Relaxed point defects in BiSc3S6 (Ia-3)

Each is one defect in a periodic cell, named by the atoms that it adds and removes. Nearby atoms may have rearranged, and its site needn't be the most stable one. Unless it was free, the lattice is the bulk crystal's, which may come from another functional.

One interstitial Sc atom (Bi16S96Sc49, charge +3), relaxed in r2SCAN:
161
Lattice="-12.2504 -12.2504 0 -12.2504 0 -12.2504 0 -12.2504 -12.2504" pbc="T T T"
S -14.071 -13.629 -23.383
S -17.155 -16.514 -23.138
S -19.759 -19.63 -22.61
Bi -21.429 -21.429 -21.429
Sc -17.819 -18.381 -21.442
Bi -15.374 -15.347 -21.425
Sc -12.824 -12.229 -21.226
S -17 -13.48 -20.255
S -19.736 -17.132 -20.225
S -10.877 -11.013 -20.212
S -19.628 -22.613 -19.762
S -17.133 -20.225 -19.739
S -13.518 -14.157 -19.748
S -22.613 -19.758 -19.63
S -16.474 -16.973 -19.641
S -14.159 -10.838 -19.566
Sc -18.382 -15.277 -18.946
Sc -12.244 -9.169 -18.92
Sc -15.277 -18.947 -18.383
Sc -21.441 -17.819 -18.382
Sc -15.331 -12.825 -18.351
Sc -9.186 -11.683 -18.344
Sc -18.383 -21.441 -17.82
Sc -12.248 -15.312 -17.79
S -16.513 -23.134 -17.155
S -20.227 -19.738 -17.133
S -14.131 -16.999 -17.143
S -10.383 -13.623 -17.136
S -16.501 -10.88 -17.132
S -13.482 -20.259 -17.002
S -19.64 -16.477 -16.974
S -17.145 -14.132 -16.995
S -11.012 -10.366 -16.988
S -13.497 -8.002 -16.996
S -16.976 -19.641 -16.477
S -23.135 -17.156 -16.513
S -10.881 -17.133 -16.5
S -13.631 -13.489 -16.501
S -7.506 -11.005 -16.502
Bi -15.348 -21.423 -15.373
Sc -18.948 -18.384 -15.277
Sc -12.824 -18.356 -15.331
Bi -21.424 -15.374 -15.347
Bi -15.305 -15.305 -15.305
Bi -9.189 -15.304 -15.317
Sc -5.583 -12.256 -15.33
Sc -17.792 -12.248 -15.311
Sc -11.686 -12.246 -15.304
Bi -15.317 -9.189 -15.303
Bi -9.197 -9.184 -15.312
Sc -12.818 -6.161 -15.315
S -10.836 -19.566 -14.158
S -19.75 -13.518 -14.157
S -13.627 -23.381 -14.07
S -16.999 -17.143 -14.135
S -7.516 -13.487 -14.135
S -13.632 -11.012 -14.127
S -10.876 -7.364 -14.116
S -4.935 -10.34 -13.661
S -13.486 -16.504 -13.634
S -23.385 -14.071 -13.63
S -11.013 -14.127 -13.634
S -17.136 -10.381 -13.622
S -7.369 -8 -13.617
S -13.486 -4.292 -13.626
S -14.156 -19.751 -13.515
S -20.257 -17.002 -13.48
S -8 -16.997 -13.496
S -16.505 -13.631 -13.488
S -4.292 -13.622 -13.486
S -10.37 -10.867 -13.489
S -14.134 -7.517 -13.486
Sc -12.227 -21.227 -12.822
Sc -18.353 -15.332 -12.826
Sc -6.159 -15.315 -12.82
Sc -12.253 -9.198 -12.812
Sc -15.314 -17.791 -12.251
Sc -9.197 -12.814 -12.254
Sc -3.273 -11.676 -12.272
Sc -15.331 -5.583 -12.258
Sc -9.17 -18.919 -12.241
Sc -21.227 -12.825 -12.227
Sc -15.303 -11.687 -12.246
Sc -9.187 -6.71 -12.249
Sc -12.248 -15.304 -11.688
Sc -18.341 -9.187 -11.68
Sc -6.147 -9.169 -11.674
Sc -12.274 -3.275 -11.678
S -10.366 -16.985 -11.014
S -14.13 -13.634 -11.011
S -20.209 -10.879 -11.013
S -7.996 -10.871 -11.012
S -16.501 -7.505 -11.004
S -4.244 -7.499 -11.02
S -10.345 -4.751 -10.985
S -11.015 -20.21 -10.874
S -17.132 -16.502 -10.882
S -7.365 -14.12 -10.878
S -13.488 -10.375 -10.866
S -1.117 -10.431 -10.87
S -11.014 -7.997 -10.866
S -19.565 -14.161 -10.838
S -13.625 -17.137 -10.384
S -10.869 -13.49 -10.373
S -16.985 -11.014 -10.365
S -7.502 -7.358 -10.365
S -10.873 -1.119 -10.429
S -4.751 -10.984 -10.343
S -13.665 -4.936 -10.341
Sc -11.683 -18.341 -9.185
Bi -15.304 -15.318 -9.188
Bi -9.184 -15.312 -9.197
Sc -12.815 -12.256 -9.196
Sc -6.709 -12.254 -9.189
Sc -18.918 -12.246 -9.17
Bi -15.312 -9.198 -9.183
Bi -9.196 -9.197 -9.194
Bi -3.077 -9.127 -9.153
Sc -11.676 -6.146 -9.168
Sc -5.553 -6.117 -9.223
Bi -9.152 -3.078 -9.127
S -16.995 -13.496 -7.997
S -10.87 -11.013 -7.998
S -13.62 -7.368 -7.999
S -1.366 -7.345 -7.987
S -7.525 -4.86 -8.023
S -11.004 -16.499 -7.503
S -13.489 -14.136 -7.512
S -7.356 -10.37 -7.505
S -4.861 -8.024 -7.526
S -11.018 -4.242 -7.498
S -8 -13.621 -7.367
S -14.118 -10.878 -7.364
S -10.37 -7.502 -7.357
S -4.274 -4.763 -7.367
S -7.988 -1.367 -7.345
Sc -12.252 -9.189 -6.71
Sc -6.118 -3.06 -6.679
Sc -15.314 -12.818 -6.156
Sc -9.17 -11.676 -6.148
Sc -3.06 -6.682 -6.118
Sc -9.223 -5.555 -6.116
Sc -12.257 -15.332 -5.58
Sc -6.118 -9.224 -5.554
S -10.342 -13.664 -4.934
S -8.027 -7.528 -4.859
S -1.888 -4.743 -4.87
S -10.982 -10.344 -4.752
S -7.367 -4.277 -4.761
S -4.873 -1.888 -4.738
S -13.624 -13.488 -4.288
S -4.765 -7.37 -4.274
S -7.5 -11.022 -4.245
Sc -11.677 -12.273 -3.274
Bi -9.126 -9.155 -3.075
Sc -6.682 -6.121 -3.058
Bi -3.072 -3.072 -3.071
S -4.742 -4.871 -1.89
S -7.346 -7.988 -1.362
S -10.429 -10.872 -1.116
Sc 0.001 -0.001 0
